Relaxed structures: Pnma LaAsTe(101) on I4/m Ba2CaWO6(110)

2 cells of LaAsTe(101) on 3 of Ba2CaWO6(110), with [010] along [1-10]; the film is strained by +0.1% and −3.5% in the plane and +1.6% along its normal. The learned potential PET-MAD placed the film on the substrate, for up to three pairs of terminations. DFT then relaxed up to 6 Å on each side of the interface, with the rest of the substrate held and the rest of the film rigid, and the same atoms of each slab alone.

The interface (32 As, 30 Ba, 15 Ca, 32 La, 90 O, 32 Te and 15 W atoms), relaxed in r2SCAN+rVV10:
246
Lattice="5.9237 5.9258 0 -11.8537 5.9258 0 0 0 60.48" pbc="T T F"
O -6.246 5.603 7.173
O -0.32 5.603 7.173
O -6.248 11.529 7.173
Ba -5.958 3.129 7.507
O -2.87 3.053 7.528
Ba -0.032 3.129 7.507
Ba -8.728 5.892 7.512
Ba -2.803 5.892 7.512
Ba 3.123 5.892 7.512
O -8.798 8.978 7.528
O -2.872 8.978 7.528
Ba -5.96 9.055 7.507
O 1.601 1.62 9.336
O -4.327 7.546 9.336
O 1.599 7.546 9.336
Ca 0.018 0.018 9.398
W -2.967 2.96 9.439
W 2.959 2.96 9.439
Ca -5.91 5.943 9.398
Ca 0.016 5.943 9.398
W -2.969 8.886 9.439
O -1.613 1.592 9.455
O -4.312 4.333 9.453
O 1.614 4.333 9.453
O -7.541 7.518 9.455
O -1.615 7.518 9.455
O -4.314 10.259 9.453
O -7.522 4.308 9.595
O -1.597 4.308 9.595
O -7.525 10.233 9.595
O -3.05 2.877 11.368
O 2.876 2.876 11.368
O -3.052 8.802 11.368
Ba -5.923 2.966 11.57
Ba 0.003 2.966 11.57
Ba -8.887 5.931 11.57
Ba -2.961 5.931 11.57
Ba 2.965 5.931 11.57
Ba -5.925 8.892 11.57
O 0.048 0.047 11.723
O -5.88 5.973 11.723
O 0.046 5.973 11.723
W 0 0 13.638
O -1.359 1.358 13.638
Ca -2.964 2.963 13.638
Ca 2.962 2.963 13.638
O -7.286 4.568 13.584
O -4.569 4.567 13.638
O -1.36 4.568 13.584
O 1.357 4.567 13.638
O 4.566 4.568 13.584
W -5.928 5.926 13.638
W -0.002 5.926 13.638
O -7.287 7.284 13.638
O -1.361 7.284 13.638
Ca -2.966 8.889 13.638
O -4.571 10.493 13.638
O 1.358 1.358 13.692
O -4.57 7.284 13.692
O 1.356 7.284 13.692
O -5.966 5.888 15.558
O -0.04 5.888 15.558
O 5.886 5.888 15.558
Ba -5.927 2.963 15.732
Ba -0.001 2.963 15.732
Ba -8.891 5.926 15.732
Ba -2.965 5.926 15.732
Ba 2.961 5.926 15.732
Ba -5.929 8.889 15.732
O -2.926 3.001 15.907
O 3 3.001 15.907
O -2.928 8.927 15.907
Ca 0 0 17.827
O -1.605 1.605 17.827
O 1.604 1.605 17.773
W -2.964 2.963 17.827
W 2.962 2.963 17.827
O -4.323 4.321 17.827
O 1.603 4.321 17.827
Ca -5.928 5.926 17.827
Ca -0.002 5.926 17.827
O -7.533 7.53 17.827
O -4.324 7.53 17.773
O -1.607 7.53 17.827
O 1.602 7.53 17.773
W -2.966 8.889 17.827
O -4.325 10.247 17.827
O -7.532 4.321 17.881
O -1.606 4.321 17.881
O 4.32 4.321 17.881
O -3.002 2.925 19.748
O 2.924 2.925 19.748
O -3.004 8.851 19.748
Ba -5.927 2.963 19.922
Ba -0.001 2.963 19.922
Ba -8.891 5.926 19.922
Ba -2.965 5.926 19.922
Ba 2.961 5.926 19.922
Ba -5.929 8.889 19.922
O 0.038 0.038 20.096
O -5.89 5.964 20.096
O 0.036 5.964 20.096
O -1.368 7.308 21.894
Ca -8.888 8.883 21.942
Ca -2.97 2.968 21.986
O -7.307 4.579 21.993
O -4.582 4.576 21.953
O -1.358 4.561 21.955
O 4.546 4.594 21.958
W -5.945 5.948 22.031
W -0.013 5.939 22.003
O -7.289 7.288 21.975
Ca -2.967 8.89 21.987
O -4.569 10.472 22.03
O -1.343 1.365 22.084
O 1.336 4.568 22.075
O -10.495 7.279 22.083
O -4.577 7.307 22.075
O 1.38 7.266 22.05
W -5.908 11.829 22.062
O -5.932 5.888 23.947
O -0.185 6.05 23.901
Ba -5.946 3.038 23.986
Ba -3.037 5.95 23.992
Ba 3.023 5.899 24.047
O -5.92 11.758 23.994
Ba 0.018 2.905 24.062
O -8.668 8.788 24.125
O -3.293 3.307 24.247
Ba -8.828 5.891 24.244
Ba -5.867 8.816 24.242
O -2.751 8.696 24.307
O -1.72 1.71 25.698
O 1.635 4.289 25.653
W -8.876 8.894 25.923
W -3.006 3.001 26.057
O -7.349 4.088 26.095
O -1.842 4.506 26.112
Ca 0.053 5.866 26.075
O -4.107 7.365 26.062
O -7.56 7.547 26.102
O 1.406 7.767 26.093
W -2.893 8.821 26.149
O 1.618 1.688 26.173
O -4.182 10.115 26.228
O 4.224 4.303 26.296
Ca -0.045 0.044 26.576
Ca -6.025 6.022 26.801
O -4.255 4.248 27.011
O -1.673 7.578 27.052
La -2.626 5.601 28.425
La 0.303 8.546 28.414
Te -2.255 2.243 28.688
Te 0.639 5.277 28.823
Te -7.731 4.798 29.444
Te -4.81 7.721 29.437
As -8.576 8.56 30.512
As -5.613 11.528 30.498
La 0.083 2.882 30.702
La 3.035 5.831 30.699
As -4.607 4.587 30.824
As -1.627 7.537 30.866
As -2.118 5.068 31.523
As 0.846 8.032 31.52
La -6.679 6.668 31.908
La -3.71 9.622 31.881
As -9.897 6.926 32.106
As -6.939 9.884 32.105
Te -1.882 1.873 32.958
Te 1.086 4.832 32.974
La -4.026 4.008 33.99
La -1.064 6.971 33.99
Te -7.223 4.246 34.058
Te -4.262 7.209 34.058
Te -8.043 8.035 34.788
Te -5.082 10.998 34.788
La 0.611 2.347 34.859
La 3.573 5.31 34.859
Te -1.54 4.506 35.991
Te 1.422 7.469 35.991
As -5.322 5.288 36.816
La -8.533 5.533 36.839
As -2.36 8.251 36.816
La -5.572 8.496 36.839
As -1.319 1.27 37.294
As 1.643 4.232 37.294
As 1.189 1.823 37.934
As 4.151 4.785 37.934
La -3.46 3.475 38.392
As -6.67 3.724 38.416
La -0.498 6.438 38.392
As -3.708 6.687 38.416
Te -7.5 7.469 39.237
Te -4.538 10.432 39.237
La -0.757 0.741 40.372
La 2.205 3.704 40.372
Te -0.993 3.942 40.44
Te 1.969 6.905 40.44
Te -4.775 4.768 41.17
La -7.974 5.005 41.241
Te -1.813 7.73 41.17
La -5.012 7.968 41.241
Te -10.125 7.165 42.373
Te -7.164 10.128 42.373
As -2.054 2.021 43.198
As 0.908 4.984 43.198
La -2.303 5.229 43.221
La 0.659 8.192 43.221
As -6.943 6.891 43.675
As -3.981 9.854 43.675
As -7.396 4.481 44.316
As -4.435 7.444 44.316
La -0.192 0.208 44.774
La 2.77 3.171 44.774
As -0.44 3.42 44.798
As 2.522 6.383 44.798
Te -4.232 4.202 45.619
Te -1.27 7.165 45.619
La -6.381 6.363 46.754
Te -9.579 6.6 46.822
La -3.419 9.326 46.754
Te -6.617 9.563 46.822
Te -1.507 1.5 47.552
Te 1.455 4.463 47.552
La -1.744 4.701 47.623
La 1.218 7.664 47.623
Te -6.87 3.893 48.788
Te -3.908 6.856 48.788
As -7.651 7.636 49.631
As -4.689 10.599 49.631
La 0.953 2.001 49.691
La 3.915 4.964 49.691
As -3.711 3.702 49.949
As -0.749 6.665 49.949
As -1.191 4.152 50.632
As 1.771 7.115 50.632
La -5.838 5.828 51.181
As -9.06 6.072 51.167
La -2.876 8.791 51.181
As -6.098 9.035 51.167
Te -1.031 1.012 52.051
Te 1.931 3.975 52.051
La -3.174 3.173 52.752
La -0.212 6.136 52.752
Te -6.32 3.351 53.321
Te -3.358 6.314 53.321

The strained slab of Pnma LaAsTe(101) alone (32 As, 32 La and 32 Te atoms), relaxed in r2SCAN+rVV10:
96
Lattice="5.9237 5.9258 0 -11.8537 5.9258 0 0 0 38.4" pbc="T T F"
Te -2.357 2.342 6.679
Te 0.605 5.305 6.679
La -2.534 5.479 7.175
La 0.427 8.442 7.175
Te -7.629 4.654 7.984
Te -4.667 7.617 7.984
As -8.565 8.552 8.835
As -5.603 11.514 8.835
La 0.059 2.892 8.876
La 3.021 5.855 8.876
As -4.591 4.571 9.33
As -1.629 7.534 9.33
As -2.06 5.008 10.014
As 0.902 7.971 10.014
La -6.704 6.69 10.339
La -3.742 9.653 10.339
As -9.953 6.978 10.435
As -6.992 9.941 10.435
Te -1.844 1.835 11.255
Te 1.118 4.798 11.255
La -4.009 3.991 12.384
La -1.048 6.954 12.384
Te -7.207 4.229 12.452
Te -4.246 7.192 12.452
Te -8.027 8.018 13.182
Te -5.066 10.98 13.182
La 0.627 2.329 13.253
La 3.589 5.292 13.253
Te -1.524 4.489 14.385
Te 1.438 7.452 14.385
As -5.306 5.271 15.21
La -8.517 5.516 15.233
As -2.344 8.234 15.21
La -5.555 8.479 15.233
As -1.303 1.252 15.688
As 1.659 4.215 15.688
As 1.205 1.805 16.328
As 4.167 4.768 16.328
La -3.444 3.458 16.786
As -6.654 3.707 16.81
La -0.482 6.421 16.786
As -3.692 6.67 16.81
Te -7.484 7.452 17.631
Te -4.522 10.415 17.631
La -0.741 0.724 18.766
La 2.221 3.687 18.766
Te -0.977 3.925 18.834
Te 1.985 6.887 18.834
Te -4.759 4.75 19.564
La -7.958 4.988 19.635
Te -1.797 7.713 19.564
La -4.996 7.951 19.635
Te -10.109 7.147 20.767
Te -7.148 10.11 20.767
As -2.038 2.004 21.592
As 0.924 4.966 21.592
La -2.287 5.212 21.615
La 0.675 8.175 21.615
As -6.927 6.874 22.07
As -3.965 9.837 22.07
As -7.38 4.464 22.71
As -4.418 7.427 22.71
La -0.175 0.191 23.168
La 2.786 3.154 23.168
As -0.424 3.402 23.192
As 2.538 6.365 23.192
Te -4.215 4.184 24.013
Te -1.254 7.147 24.013
La -6.365 6.346 25.148
La -3.403 9.308 25.148
Te -9.563 6.583 25.216
Te -6.601 9.546 25.216
Te -1.491 1.483 25.946
Te 1.471 4.446 25.946
La -1.728 4.684 26.017
La 1.234 7.647 26.017
Te -6.854 3.876 27.182
Te -3.892 6.839 27.182
As -7.635 7.619 28.025
As -4.673 10.582 28.025
La 0.969 1.984 28.085
La 3.931 4.947 28.085
As -3.695 3.685 28.343
As -0.733 6.648 28.343
As -1.175 4.135 29.026
As 1.787 7.098 29.026
La -5.822 5.811 29.575
As -9.044 6.055 29.561
La -2.86 8.774 29.575
As -6.082 9.018 29.561
Te -1.015 0.995 30.444
Te 1.947 3.958 30.444
La -3.158 3.156 31.146
La -0.196 6.119 31.146
Te -6.304 3.334 31.715
Te -3.342 6.297 31.715

The interface (32 As, 30 Ba, 15 Ca, 32 La, 90 O, 32 Te and 15 W atoms), relaxed in r2SCAN+rVV10:
246
Lattice="5.9237 5.9258 0 -11.8537 5.9258 0 0 0 60.48" pbc="T T F"
Ca -2.957 2.967 7.077
Ca -8.885 8.893 7.077
Ca -2.96 8.893 7.077
O -7.243 4.611 7.208
O -1.317 4.611 7.208
O 4.609 4.611 7.208
O -1.312 1.333 7.261
O -4.595 4.609 7.265
O 1.331 4.609 7.265
O -10.523 7.253 7.296
O -7.24 7.259 7.261
O -4.597 7.253 7.296
O -1.314 7.259 7.261
O 1.328 7.253 7.296
O -4.597 10.534 7.265
W -5.93 5.922 7.465
W -0.004 5.922 7.465
W -5.932 11.848 7.465
Ba -5.92 2.96 9.239
Ba 0.005 2.96 9.239
Ba -8.89 5.931 9.242
Ba -2.964 5.931 9.242
Ba 2.962 5.931 9.242
Ba -5.923 8.886 9.239
O -5.965 5.888 9.269
O -0.039 5.888 9.269
O 5.886 5.888 9.269
O -2.924 2.999 9.428
O -8.852 8.925 9.428
O -2.926 8.925 9.428
O 1.604 1.609 11.329
O -4.324 7.535 11.329
O 1.602 7.535 11.329
O -1.607 1.605 11.391
W -2.963 2.965 11.363
W 2.963 2.965 11.363
O -7.532 4.321 11.444
O -4.319 4.323 11.387
O -1.606 4.321 11.444
O 1.607 4.323 11.387
O 4.32 4.321 11.444
O -7.535 7.531 11.391
O -1.609 7.531 11.391
W -2.965 8.891 11.363
O -4.321 10.249 11.387
Ca 0.001 0.001 11.469
Ca -5.927 5.927 11.469
Ca -0.001 5.927 11.469
O -3.002 2.925 13.311
O 2.924 2.925 13.311
O -3.004 8.851 13.311
Ba -5.927 2.963 13.485
Ba -0.001 2.963 13.485
Ba -8.891 5.926 13.485
Ba -2.965 5.926 13.485
Ba 2.961 5.926 13.485
Ba -5.929 8.889 13.485
O 0.038 0.038 13.659
O -5.89 5.964 13.659
O 0.036 5.964 13.659
O -7.286 4.568 15.525
O -1.36 4.568 15.525
O 4.566 4.568 15.525
W 0 0 15.58
O -1.359 1.358 15.58
O 1.358 1.358 15.633
Ca -2.964 2.963 15.58
Ca 2.962 2.963 15.58
O -4.569 4.567 15.58
O 1.357 4.567 15.58
W -5.928 5.926 15.58
W -0.002 5.926 15.58
O -7.287 7.284 15.58
O -4.57 7.284 15.633
O -1.361 7.284 15.58
O 1.356 7.284 15.633
Ca -2.966 8.889 15.58
O -4.571 10.493 15.58
O -5.966 5.888 17.5
O -0.04 5.888 17.5
O 5.886 5.888 17.5
Ba -5.927 2.963 17.674
Ba -0.001 2.963 17.674
Ba -8.891 5.926 17.674
Ba -2.965 5.926 17.674
Ba 2.961 5.926 17.674
Ba -5.929 8.889 17.674
O -2.926 3.001 17.848
O 3 3.001 17.848
O -2.928 8.927 17.848
O 1.604 1.605 19.715
O -4.324 7.53 19.715
O 1.602 7.53 19.715
Ca 0 0 19.769
O -1.605 1.605 19.769
W -2.964 2.963 19.769
W 2.962 2.963 19.769
O -7.532 4.321 19.823
O -4.323 4.321 19.769
O -1.606 4.321 19.823
O 1.603 4.321 19.769
O 4.32 4.321 19.823
Ca -5.928 5.926 19.769
Ca -0.002 5.926 19.769
O -7.533 7.53 19.769
O -1.607 7.53 19.769
W -2.966 8.889 19.769
O -4.325 10.247 19.769
O -3.037 2.95 21.659
O -8.893 8.809 21.691
O -3.021 8.87 21.72
Ba 0.027 2.918 21.844
Ba -2.884 5.939 21.801
Ba 2.981 5.911 21.838
Ba -0.013 8.819 21.808
Ba -8.975 5.92 21.892
O -0.018 6.027 21.944
Ba -5.924 8.996 21.873
O -5.74 11.74 22.037
O -6.006 6.081 22.147
O -1.362 1.31 23.66
O 1.371 4.568 23.733
O -1.347 4.556 23.767
Ca -2.92 2.925 23.904
O -4.582 4.611 23.948
W 0.044 5.885 23.869
O -1.37 7.281 23.864
O 1.366 7.283 23.858
O -7.238 10.447 23.898
W -0.019 0.018 24.012
O 1.334 1.382 24.005
Ca 2.938 2.991 24.021
W -5.959 5.968 23.982
O -7.258 4.588 24.103
O -4.633 7.297 24.208
Ca -3.006 8.926 24.169
O -4.552 10.543 24.189
O -7.297 7.235 24.322
Ba -2.871 5.84 25.646
Ba 0.063 8.813 25.643
O 0.027 5.848 25.738
O -0.234 0.153 25.885
O -2.638 2.691 26.054
Ba -0.174 3.05 26.146
O 2.976 2.982 26.234
Ba 2.871 6.147 26.151
O -5.73 5.684 26.345
Ba -9.108 6.354 26.278
Ba -6.346 9.117 26.273
O -2.57 8.508 26.52
La -5.427 5.421 28.574
Te -2.151 5.128 28.747
Te 0.805 8.072 28.736
La -2.48 8.407 28.681
Te -4.691 10.623 29.38
Te -7.559 7.566 29.502
As 0.47 2.501 30.581
As 3.429 5.459 30.581
La -2.737 2.74 30.721
La 0.216 5.711 30.744
As -7.348 4.426 31.002
As -4.426 7.351 31.001
As -4.889 4.894 31.703
As -1.918 7.849 31.753
La -9.482 6.514 31.938
La -6.508 9.49 31.938
As -0.863 0.868 32.184
As 2.1 3.83 32.189
Te -1.74 4.695 33.026
Te 1.231 7.667 33.026
La -6.842 3.89 34.089
La -3.88 6.853 34.089
Te -7.081 7.088 34.157
Te -4.119 10.051 34.157
Te 0.984 1.981 34.887
Te 3.946 4.943 34.887
La -2.217 2.216 34.958
La 0.745 5.179 34.958
Te -4.377 4.367 36.09
Te -1.415 7.33 36.09
As -8.122 5.186 36.915
As -5.16 8.149 36.915
La -8.368 8.397 36.938
La -5.406 11.36 36.938
As -1.14 4.147 37.392
As 1.822 7.11 37.392
As -1.692 1.639 38.033
As 1.27 4.602 38.033
La -6.309 3.325 38.491
La -3.347 6.287 38.491
As -6.558 6.534 38.515
As -3.596 9.497 38.515
Te -10.303 7.363 39.336
Te -7.342 10.326 39.336
La -0.611 3.586 40.471
Te -3.812 3.821 40.539
La 2.35 6.548 40.471
Te -0.85 6.783 40.539
Te -7.601 4.639 41.269
Te -4.639 7.602 41.269
La -7.84 7.838 41.34
La -4.878 10.801 41.34
Te -1.108 1.1 42.472
Te 1.854 4.063 42.472
As -1.892 4.881 43.297
La -5.1 5.13 43.32
As 1.07 7.844 43.297
La -2.138 8.093 43.32
As -9.726 6.806 43.774
As -6.764 9.769 43.774
As -7.316 7.261 44.415
As -4.354 10.223 44.415
La -0.078 3.02 44.873
As -3.29 3.267 44.897
La 2.884 5.983 44.873
As -0.328 6.23 44.897
Te -7.035 4.096 45.718
Te -4.073 7.059 45.718
Te -0.544 0.553 46.921
Te 2.418 3.516 46.921
La -9.197 6.244 46.853
La -6.235 9.207 46.853
Te -1.371 4.335 47.651
La -4.572 4.571 47.722
Te 1.591 7.298 47.651
La -1.61 7.534 47.722
Te -6.728 6.735 48.887
Te -3.766 9.698 48.887
As 1.383 1.588 49.73
As 4.345 4.551 49.73
La -1.871 1.875 49.789
La 1.091 4.838 49.789
As -6.535 3.575 50.048
As -3.573 6.538 50.048
As -4.022 4.018 50.73
As -1.061 6.981 50.73
As -0.015 0.035 51.266
As 2.946 2.998 51.266
La -8.662 5.701 51.28
La -5.7 8.664 51.28
Te -0.882 3.86 52.149
Te 2.08 6.822 52.149
La -6.006 3.039 52.851
La -3.044 6.002 52.851
Te -6.185 6.184 53.42
Te -3.223 9.147 53.42
